Relaxed structures: Fm-3m SnTe(110) on Pm-3m SrTiO3(110)

3 cells of SnTe(110) on 4 of SrTiO3(110), with [1-1-2] along [001]; the film is strained by +0.5% and +0.5% in the plane and −0.3% along its normal. The learned potential PET-MAD placed the film on the substrate, for up to three pairs of terminations. DFT then relaxed up to 6 Å on each side of the interface, with the rest of the substrate held and the rest of the film rigid, and the same atoms of each slab alone.

The strained slab of Fm-3m SnTe(110) alone (30 Sn and 30 Te atoms), relaxed in r2SCAN+rVV10:
60
Lattice="7.804 0 0 0 11.0365 0 0 0 33.6" pbc="T T F"
Te 0.689 1.061 6.777
Te 3.29 4.74 6.777
Te 5.891 8.419 6.777
Sn 6.116 2.739 6.921
Sn 0.913 6.418 6.921
Sn 3.514 10.097 6.921
Sn 2.06 2.846 8.786
Sn 4.662 6.525 8.786
Sn 7.263 10.204 8.786
Te 4.608 1.051 8.91
Te 7.21 4.729 8.909
Te 2.007 8.409 8.909
Te 0.7 1.055 11.26
Sn 6.053 2.78 11.311
Te 3.301 4.734 11.26
Sn 0.851 6.459 11.31
Te 5.902 8.412 11.26
Sn 3.452 10.137 11.311
Te 4.626 1.035 13.421
Sn 2.025 2.875 13.421
Te 7.227 4.714 13.421
Sn 4.626 6.554 13.421
Te 2.025 8.393 13.421
Sn 7.227 10.232 13.421
Te 0.724 1.035 15.654
Sn 5.927 2.875 15.654
Te 3.325 4.714 15.654
Sn 0.724 6.554 15.654
Te 5.927 8.393 15.654
Sn 3.325 10.232 15.654
Te 4.626 1.035 17.886
Sn 2.025 2.875 17.886
Te 7.227 4.714 17.886
Sn 4.626 6.554 17.886
Te 2.025 8.393 17.886
Sn 7.227 10.232 17.886
Te 0.724 1.035 20.119
Sn 5.927 2.875 20.119
Te 3.325 4.714 20.119
Sn 0.724 6.554 20.119
Te 5.927 8.393 20.119
Sn 3.325 10.232 20.119
Te 4.626 1.035 22.352
Sn 2.025 2.875 22.352
Te 7.227 4.714 22.352
Sn 4.626 6.554 22.352
Te 2.025 8.393 22.352
Sn 7.227 10.232 22.352
Te 0.766 1.002 24.727
Te 3.367 4.681 24.727
Te 5.968 8.36 24.727
Sn 5.931 2.877 24.789
Sn 0.729 6.556 24.789
Sn 3.33 10.235 24.789
Sn 1.88 2.971 26.731
Sn 4.481 6.649 26.731
Sn 7.082 10.328 26.731
Te 4.696 0.98 26.813
Te 7.297 4.659 26.813
Te 2.095 8.338 26.813
